Relaxed structures from a DFT study of C2H6 adsorbed on TiN(111), with a full layer of O in the places of the next N, and H on one O in three

They can include metastable forms and reference structures, such as a clean host or a free molecule. Learned potentials proposed many of the starting structures, and made any amorphous part.

A slab (C2H10N36O24Ti48), relaxed in r2SCAN+rVV10 with the first 48 atoms held:
120
Lattice="10.3475 0 0 -5.1737 8.9612 0 0 0 31" pbc="T T F"
O 1.725 0 5
O 6.898 0 5
O -0.862 1.494 5
O 4.311 1.494 5
O 1.725 2.987 5
O 6.898 2.987 5
O -0.862 4.481 5
O 4.311 4.481 5
O -3.449 5.974 5
O 1.725 5.974 5
O -0.862 7.468 5
O 4.311 7.468 5
Ti 3.449 0 5.95
Ti 8.623 0 5.95
Ti 0.862 1.494 5.95
Ti 6.036 1.494 5.95
Ti -1.725 2.987 5.95
Ti 3.449 2.987 5.95
Ti 0.862 4.481 5.95
Ti 6.036 4.481 5.95
Ti -1.725 5.974 5.95
Ti 3.449 5.974 5.95
Ti -4.311 7.468 5.95
Ti 0.862 7.468 5.95
N 0 0 7.17
N 5.174 0 7.17
N 2.587 1.494 7.17
N 7.761 1.494 7.17
N 0 2.987 7.17
N 5.174 2.987 7.17
N -2.587 4.481 7.17
N 2.587 4.481 7.17
N 0 5.974 7.17
N 5.174 5.974 7.17
N -2.587 7.468 7.17
N 2.587 7.468 7.17
Ti 1.725 0 8.389
Ti 6.898 0 8.389
Ti -0.862 1.494 8.389
Ti 4.311 1.494 8.389
Ti 1.725 2.987 8.389
Ti 6.898 2.987 8.389
Ti -0.862 4.481 8.389
Ti 4.311 4.481 8.389
Ti -3.449 5.974 8.389
Ti 1.725 5.974 8.389
Ti -0.862 7.468 8.389
Ti 4.311 7.468 8.389
N 0.861 1.498 9.616
N 6.034 1.497 9.616
N -1.72 2.988 9.616
N 3.454 2.988 9.616
N 0.86 4.477 9.614
N 6.034 4.477 9.614
N -1.726 5.978 9.616
N 3.447 5.978 9.616
N -4.307 7.468 9.615
N 0.866 7.468 9.616
N -1.726 8.958 9.614
N 3.446 8.958 9.613
Ti 5.173 -0.001 10.839
Ti 10.347 -0.001 10.836
Ti 2.586 1.493 10.838
Ti 7.76 1.493 10.838
Ti -2.587 4.48 10.839
Ti 2.587 4.48 10.839
Ti -0.001 5.974 10.84
Ti 5.173 5.973 10.837
Ti 0.001 2.99 10.856
Ti 5.175 2.989 10.857
Ti -2.585 7.469 10.856
Ti 2.588 7.47 10.857
N -0.858 1.502 12.067
N 4.316 1.502 12.069
N 1.712 2.988 12.069
N 6.886 2.987 12.07
N -0.856 4.47 12.071
N 4.318 4.469 12.07
N -3.444 5.981 12.067
N 1.729 5.983 12.069
N -0.875 7.468 12.071
N 4.298 7.468 12.068
N 1.731 8.95 12.07
N -3.442 8.951 12.067
Ti 0.903 1.425 13.247
Ti 3.489 5.905 13.249
Ti 5.958 7.468 13.244
Ti 3.49 0.07 13.26
Ti 8.664 0.071 13.256
Ti 6.077 1.424 13.251
Ti 3.368 2.987 13.251
Ti 8.542 2.988 13.251
Ti 0.904 4.552 13.258
Ti 6.077 4.551 13.257
Ti -1.684 5.905 13.254
Ti 0.782 7.468 13.254
O 2.583 1.489 14.274
O 7.76 1.49 14.273
O 2.586 4.478 14.272
O 7.758 4.477 14.272
O -0.001 5.97 14.273
O 5.174 5.971 14.27
O -0.002 8.959 14.273
O 5.172 8.96 14.266
O -0.001 2.983 14.384
O 5.172 2.984 14.384
O -2.591 7.464 14.383
O 2.588 7.466 14.385
H -0.003 2.98 15.347
H 5.168 2.978 15.347
H -2.624 7.473 15.346
H 2.605 7.471 15.348
H 4.65 7.049 16.422
H -3.888 8.823 16.471
H 4.074 8.572 17.118
C 4.763 7.735 17.264
H -3.448 7.396 17.441
C -4.147 8.233 17.352
H 4.467 7.209 18.173
H -3.992 8.869 18.226

A slab (C2H10N36O24Ti48), relaxed in r2SCAN+rVV10 with the first 48 atoms held:
120
Lattice="10.3475 0 0 -5.1737 8.9612 0 0 0 31" pbc="T T F"
O 1.725 0 5
O 6.898 0 5
O -0.862 1.494 5
O 4.311 1.494 5
O 1.725 2.987 5
O 6.898 2.987 5
O -0.862 4.481 5
O 4.311 4.481 5
O -3.449 5.974 5
O 1.725 5.974 5
O -0.862 7.468 5
O 4.311 7.468 5
Ti 3.449 0 5.95
Ti 8.623 0 5.95
Ti 0.862 1.494 5.95
Ti 6.036 1.494 5.95
Ti -1.725 2.987 5.95
Ti 3.449 2.987 5.95
Ti 0.862 4.481 5.95
Ti 6.036 4.481 5.95
Ti -1.725 5.974 5.95
Ti 3.449 5.974 5.95
Ti -4.311 7.468 5.95
Ti 0.862 7.468 5.95
N 0 0 7.17
N 5.174 0 7.17
N 2.587 1.494 7.17
N 7.761 1.494 7.17
N 0 2.987 7.17
N 5.174 2.987 7.17
N -2.587 4.481 7.17
N 2.587 4.481 7.17
N 0 5.974 7.17
N 5.174 5.974 7.17
N -2.587 7.468 7.17
N 2.587 7.468 7.17
Ti 1.725 0 8.389
Ti 6.898 0 8.389
Ti -0.862 1.494 8.389
Ti 4.311 1.494 8.389
Ti 1.725 2.987 8.389
Ti 6.898 2.987 8.389
Ti -0.862 4.481 8.389
Ti 4.311 4.481 8.389
Ti -3.449 5.974 8.389
Ti 1.725 5.974 8.389
Ti -0.862 7.468 8.389
Ti 4.311 7.468 8.389
N 0.861 1.498 9.616
N 6.034 1.498 9.616
N -1.72 2.988 9.616
N 3.454 2.988 9.616
N 0.86 4.477 9.614
N 6.034 4.477 9.614
N -1.726 5.978 9.616
N 3.447 5.978 9.616
N -4.307 7.468 9.615
N 0.866 7.468 9.616
N -1.727 8.958 9.613
N 3.447 8.958 9.613
Ti 5.173 -0.001 10.838
Ti 2.587 1.493 10.837
Ti 7.76 1.492 10.838
Ti -2.587 4.48 10.84
Ti 2.587 4.48 10.839
Ti -0.001 5.973 10.84
Ti 5.173 5.973 10.838
Ti 5.173 8.96 10.836
Ti 0.001 2.99 10.857
Ti 5.175 2.99 10.857
Ti -2.585 7.47 10.857
Ti 2.587 7.47 10.856
N -0.859 1.502 12.067
N 4.316 1.502 12.068
N 1.712 2.988 12.069
N 6.886 2.987 12.071
N -0.856 4.47 12.072
N 4.319 4.47 12.07
N -3.443 5.982 12.068
N 1.729 5.982 12.07
N -0.875 7.467 12.07
N 4.298 7.468 12.068
N -3.442 8.95 12.067
N 1.731 8.95 12.07
Ti 0.901 1.425 13.244
Ti 3.369 2.987 13.25
Ti 5.958 7.468 13.244
Ti 3.491 0.07 13.258
Ti 8.664 0.071 13.257
Ti 6.077 1.424 13.251
Ti 8.543 2.988 13.253
Ti 0.903 4.551 13.261
Ti 6.077 4.553 13.259
Ti -1.684 5.905 13.255
Ti 3.491 5.904 13.251
Ti 0.782 7.469 13.251
O 2.586 1.49 14.27
O 7.76 1.489 14.273
O 2.586 4.477 14.273
O 7.758 4.478 14.273
O 0 5.971 14.273
O 5.173 5.974 14.273
O -0.002 8.959 14.272
O 5.171 8.958 14.267
O 0 2.98 14.385
O 5.172 2.985 14.384
O -2.59 7.467 14.383
O 2.586 7.465 14.385
H 0.005 2.946 15.348
H 5.169 2.98 15.347
H -2.622 7.477 15.347
H 2.579 7.458 15.347
H 1.439 1.421 16.453
H -4.418 7.939 16.503
H -0.184 1.187 17.123
C 0.879 0.992 17.286
C -4.034 8.456 17.386
H -2.963 8.249 17.482
H 1.181 1.511 18.198
H -4.522 8.016 18.257

A slab (C2H10N36O24Ti48), relaxed in r2SCAN+rVV10 with the first 48 atoms held:
120
Lattice="10.3475 0 0 -5.1737 8.9612 0 0 0 31" pbc="T T F"
O 1.725 0 5
O 6.898 0 5
O -0.862 1.494 5
O 4.311 1.494 5
O 1.725 2.987 5
O 6.898 2.987 5
O -0.862 4.481 5
O 4.311 4.481 5
O -3.449 5.974 5
O 1.725 5.974 5
O -0.862 7.468 5
O 4.311 7.468 5
Ti 3.449 0 5.95
Ti 8.623 0 5.95
Ti 0.862 1.494 5.95
Ti 6.036 1.494 5.95
Ti -1.725 2.987 5.95
Ti 3.449 2.987 5.95
Ti 0.862 4.481 5.95
Ti 6.036 4.481 5.95
Ti -1.725 5.974 5.95
Ti 3.449 5.974 5.95
Ti -4.311 7.468 5.95
Ti 0.862 7.468 5.95
N 0 0 7.17
N 5.174 0 7.17
N 2.587 1.494 7.17
N 7.761 1.494 7.17
N 0 2.987 7.17
N 5.174 2.987 7.17
N -2.587 4.481 7.17
N 2.587 4.481 7.17
N 0 5.974 7.17
N 5.174 5.974 7.17
N -2.587 7.468 7.17
N 2.587 7.468 7.17
Ti 1.725 0 8.389
Ti 6.898 0 8.389
Ti -0.862 1.494 8.389
Ti 4.311 1.494 8.389
Ti 1.725 2.987 8.389
Ti 6.898 2.987 8.389
Ti -0.862 4.481 8.389
Ti 4.311 4.481 8.389
Ti -3.449 5.974 8.389
Ti 1.725 5.974 8.389
Ti -0.862 7.468 8.389
Ti 4.311 7.468 8.389
N 0.861 1.498 9.616
N 6.034 1.497 9.616
N -1.72 2.988 9.616
N 3.453 2.988 9.616
N 0.86 4.477 9.614
N 6.034 4.477 9.613
N -1.726 5.978 9.616
N 3.447 5.978 9.616
N -4.307 7.468 9.615
N 0.866 7.468 9.616
N -1.726 8.958 9.614
N 3.447 8.958 9.613
Ti 10.347 -0.001 10.836
Ti 2.586 1.493 10.838
Ti 7.76 1.493 10.838
Ti -2.587 4.479 10.838
Ti 2.586 4.479 10.839
Ti -0.001 5.974 10.839
Ti 5.173 5.973 10.837
Ti -0.001 8.96 10.839
Ti 0.001 2.989 10.856
Ti 5.175 2.989 10.857
Ti -2.585 7.469 10.856
Ti 2.588 7.47 10.857
N -0.858 1.502 12.067
N 4.316 1.501 12.07
N 1.712 2.988 12.069
N 6.886 2.987 12.07
N -0.856 4.47 12.071
N 4.318 4.469 12.069
N -3.444 5.981 12.067
N 1.729 5.983 12.069
N -0.875 7.468 12.071
N 4.298 7.468 12.068
N 1.731 8.95 12.07
N -3.442 8.951 12.068
Ti 0.903 1.424 13.247
Ti 3.489 5.904 13.249
Ti 5.958 7.468 13.244
Ti 3.49 0.07 13.26
Ti 8.664 0.07 13.256
Ti 6.077 1.424 13.251
Ti 3.368 2.986 13.251
Ti 8.542 2.987 13.251
Ti 0.904 4.552 13.258
Ti 6.077 4.551 13.257
Ti -1.684 5.905 13.254
Ti 0.782 7.468 13.254
O 2.583 1.489 14.274
O 7.76 1.49 14.273
O 2.586 4.478 14.272
O 7.758 4.477 14.272
O -0.001 5.97 14.273
O 5.174 5.971 14.27
O -0.002 8.959 14.273
O 5.172 8.959 14.267
O -0.001 2.983 14.384
O 5.172 2.984 14.384
O -2.591 7.464 14.382
O 2.588 7.465 14.385
H -0.003 2.98 15.347
H 5.169 2.978 15.347
H -2.625 7.471 15.346
H 2.606 7.469 15.348
H 4.651 7.024 16.42
H -3.891 8.8 16.482
H 4.074 8.539 17.132
C 4.764 7.702 17.268
H -3.446 7.364 17.437
C -4.147 8.201 17.359
H 4.469 7.167 18.173
H -3.99 8.828 18.239

A slab (C2H10N36O24Ti48), relaxed in rev-vdW-DF2 with the first 48 atoms held:
120
Lattice="10.362 0 0 -5.181 8.9737 0 0 0 31.0434" pbc="T T F"
O 1.727 0 5.007
O 6.908 0 5.007
O -0.863 1.496 5.007
O 4.317 1.496 5.007
O 1.727 2.991 5.007
O 6.908 2.991 5.007
O -0.863 4.487 5.007
O 4.317 4.487 5.007
O -3.454 5.982 5.007
O 1.727 5.982 5.007
O -0.863 7.479 5.007
O 4.317 7.479 5.007
Ti 3.454 0 5.958
Ti 8.635 0 5.958
Ti 0.863 1.496 5.958
Ti 6.045 1.496 5.958
Ti -1.727 2.991 5.958
Ti 3.454 2.991 5.958
Ti 0.863 4.487 5.958
Ti 6.045 4.487 5.958
Ti -1.727 5.982 5.958
Ti 3.454 5.982 5.958
Ti -4.317 7.479 5.958
Ti 0.863 7.479 5.958
N 0 0 7.18
N 5.181 0 7.18
N 2.591 1.496 7.18
N 7.772 1.496 7.18
N 0 2.991 7.18
N 5.181 2.991 7.18
N -2.591 4.487 7.18
N 2.591 4.487 7.18
N 0 5.982 7.18
N 5.181 5.982 7.18
N -2.591 7.479 7.18
N 2.591 7.479 7.18
Ti 1.727 0 8.401
Ti 6.908 0 8.401
Ti -0.863 1.496 8.401
Ti 4.317 1.496 8.401
Ti 1.727 2.991 8.401
Ti 6.908 2.991 8.401
Ti -0.863 4.487 8.401
Ti 4.317 4.487 8.401
Ti -3.454 5.982 8.401
Ti 1.727 5.982 8.401
Ti -0.863 7.479 8.401
Ti 4.317 7.479 8.401
N 0.862 1.5 9.629
N 6.043 1.5 9.629
N -1.723 2.992 9.629
N 3.458 2.992 9.629
N 0.861 4.484 9.627
N 6.043 4.483 9.627
N -1.728 5.987 9.629
N 3.452 5.987 9.629
N -4.313 7.479 9.629
N 0.867 7.479 9.629
N -1.729 8.97 9.627
N 3.452 8.97 9.627
Ti 0 0 10.851
Ti 5.181 0 10.854
Ti 2.59 1.496 10.853
Ti 7.771 1.496 10.853
Ti 0.001 2.994 10.871
Ti 5.182 2.993 10.872
Ti -2.59 4.486 10.853
Ti 2.591 4.487 10.853
Ti -0.001 5.983 10.854
Ti 5.18 5.982 10.851
Ti -2.589 7.48 10.871
Ti 2.591 7.48 10.871
N -0.859 1.505 12.082
N 4.322 1.504 12.084
N 1.715 2.992 12.084
N 6.895 2.991 12.084
N -0.857 4.477 12.085
N 4.324 4.476 12.084
N -3.448 5.99 12.082
N 1.732 5.992 12.083
N -0.876 7.478 12.086
N 4.304 7.479 12.082
N -3.447 8.964 12.082
N 1.733 8.963 12.085
Ti 3.495 0.07 13.276
Ti 8.676 0.071 13.272
Ti 0.904 1.427 13.264
Ti 6.085 1.427 13.268
Ti 3.373 2.991 13.268
Ti 8.555 2.992 13.268
Ti 0.905 4.558 13.275
Ti 6.085 4.558 13.274
Ti -1.687 5.914 13.271
Ti 3.493 5.914 13.266
Ti 0.784 7.479 13.271
Ti 5.967 7.479 13.26
O 2.587 1.492 14.299
O 7.771 1.492 14.299
O 2.59 4.485 14.298
O 7.769 4.484 14.299
O -0.001 5.979 14.299
O 5.181 5.981 14.296
O -0.002 8.972 14.299
O 5.18 8.972 14.293
O -0.001 2.988 14.409
O 5.179 2.989 14.409
O -2.595 7.475 14.406
O 2.592 7.477 14.409
H -0.003 2.986 15.382
H 5.176 2.983 15.382
H -2.625 7.484 15.38
H 2.607 7.478 15.383
H 4.682 6.944 16.54
H -3.95 8.813 16.566
H 4.055 8.424 17.315
C 4.798 7.616 17.403
C -4.148 8.189 17.45
H -3.397 7.382 17.494
H 4.564 7.044 18.313
H -3.99 8.818 18.338

A slab (C2H10N36O24Ti48), relaxed in vdW-DF2 with the first 48 atoms held:
120
Lattice="10.6041 0 0 -5.3021 9.1834 0 0 0 31.7688" pbc="T T F"
O 1.768 0 5.124
O 7.069 0 5.124
O -0.883 1.531 5.124
O 4.418 1.531 5.124
O 1.768 3.061 5.124
O 7.069 3.061 5.124
O -0.883 4.592 5.124
O 4.418 4.592 5.124
O -3.535 6.122 5.124
O 1.768 6.122 5.124
O -0.883 7.653 5.124
O 4.418 7.653 5.124
Ti 3.534 0 6.098
Ti 8.837 0 6.098
Ti 0.883 1.531 6.098
Ti 6.186 1.531 6.098
Ti -1.768 3.061 6.098
Ti 3.534 3.061 6.098
Ti 0.883 4.592 6.098
Ti 6.186 4.592 6.098
Ti -1.768 6.122 6.098
Ti 3.534 6.122 6.098
Ti -4.418 7.653 6.098
Ti 0.883 7.653 6.098
N 0 0 7.348
N 5.302 0 7.348
N 2.651 1.531 7.348
N 7.953 1.531 7.348
N 0 3.061 7.348
N 5.302 3.061 7.348
N -2.651 4.592 7.348
N 2.651 4.592 7.348
N 0 6.122 7.348
N 5.302 6.122 7.348
N -2.651 7.653 7.348
N 2.651 7.653 7.348
Ti 1.768 0 8.597
Ti 7.069 0 8.597
Ti -0.883 1.531 8.597
Ti 4.418 1.531 8.597
Ti 1.768 3.061 8.597
Ti 7.069 3.061 8.597
Ti -0.883 4.592 8.597
Ti 4.418 4.592 8.597
Ti -3.535 6.122 8.597
Ti 1.768 6.122 8.597
Ti -0.883 7.653 8.597
Ti 4.418 7.653 8.597
N 0.882 1.536 9.852
N 6.184 1.535 9.853
N -1.762 3.062 9.853
N 3.54 3.062 9.853
N 0.881 4.588 9.851
N 6.183 4.587 9.85
N -1.769 6.127 9.853
N 3.532 6.127 9.852
N -4.413 7.654 9.852
N 0.888 7.654 9.853
N -1.77 9.179 9.851
N 3.532 9.179 9.85
Ti -0.001 -0.001 11.096
Ti 5.302 -0.001 11.099
Ti 2.65 1.53 11.098
Ti 7.952 1.53 11.097
Ti 0.002 3.065 11.131
Ti 5.304 3.064 11.131
Ti -2.651 4.591 11.098
Ti 2.651 4.59 11.097
Ti -0.001 6.122 11.099
Ti 5.301 6.121 11.096
Ti -2.649 7.656 11.131
Ti 2.652 7.656 11.131
N -0.88 1.538 12.364
N 4.422 1.537 12.366
N 1.756 3.062 12.366
N 7.058 3.061 12.366
N -0.878 4.583 12.367
N 4.424 4.582 12.365
N -3.53 6.128 12.363
N 1.771 6.13 12.365
N -0.894 7.653 12.368
N 4.407 7.653 12.363
N -3.528 9.175 12.364
N 1.773 9.174 12.366
Ti 3.583 0.082 13.59
Ti 8.884 0.082 13.586
Ti 0.931 1.451 13.578
Ti 6.234 1.451 13.58
Ti 3.441 3.062 13.58
Ti 8.744 3.063 13.58
Ti 0.932 4.675 13.588
Ti 6.233 4.675 13.587
Ti -1.72 6.044 13.582
Ti 3.581 6.043 13.576
Ti 0.792 7.654 13.583
Ti 6.095 7.654 13.571
O 2.648 1.527 14.608
O 7.953 1.528 14.608
O 2.651 4.591 14.607
O 7.95 4.59 14.608
O -0.001 6.119 14.608
O 5.302 6.12 14.604
O -0.002 9.182 14.608
O 5.3 9.182 14.604
O -0.001 3.058 14.723
O 5.301 3.06 14.723
O -2.655 7.65 14.721
O 2.652 7.652 14.722
H -0.003 3.055 15.693
H 5.298 3.054 15.693
H -2.679 7.648 15.692
H 2.667 7.649 15.693
H 4.555 6.874 16.929
H -4.313 8.74 16.957
H 3.952 8.333 17.745
H -3.745 7.288 17.814
C 4.688 7.525 17.796
C -4.485 8.097 17.823
H 4.477 6.939 18.693
H -4.308 8.692 18.721
